Relaxed crystal structures

TmPdAl (Pnma), relaxed in r2SCAN:
{"group": "Pnma", "cell": {"a": 6.755, "b": 4.391, "c": 7.711}, "sites": [["Tm", "4c", 0.0334, 0.25, 0.18], ["Pd", "4c", 0.267, 0.25, 0.88], ["Al", "4c", 0.1418, 0.25, 0.5607]]}

Tm5Pd2Sb (I4/mcm), relaxed in r2SCAN:
{"group": "I4/mcm", "cell": {"a": 7.609, "c": 13.402}, "sites": [["Tm", "4c", 0, 0, 0], ["Tm", "16l", 0.1551, 0.6551, 0.1426], ["Sb", "4a", 0, 0, 0.25], ["Pd", "8h", 0.3622, 0.8622, 0]]}

Tm5Pd2Bi (I4/mcm), relaxed in r2SCAN:
{"group": "I4/mcm", "cell": {"a": 7.677, "c": 13.478}, "sites": [["Tm", "4c", 0, 0, 0], ["Tm", "16l", 0.1537, 0.6537, 0.1401], ["Bi", "4a", 0, 0, 0.25], ["Pd", "8h", 0.3617, 0.8617, 0]]}
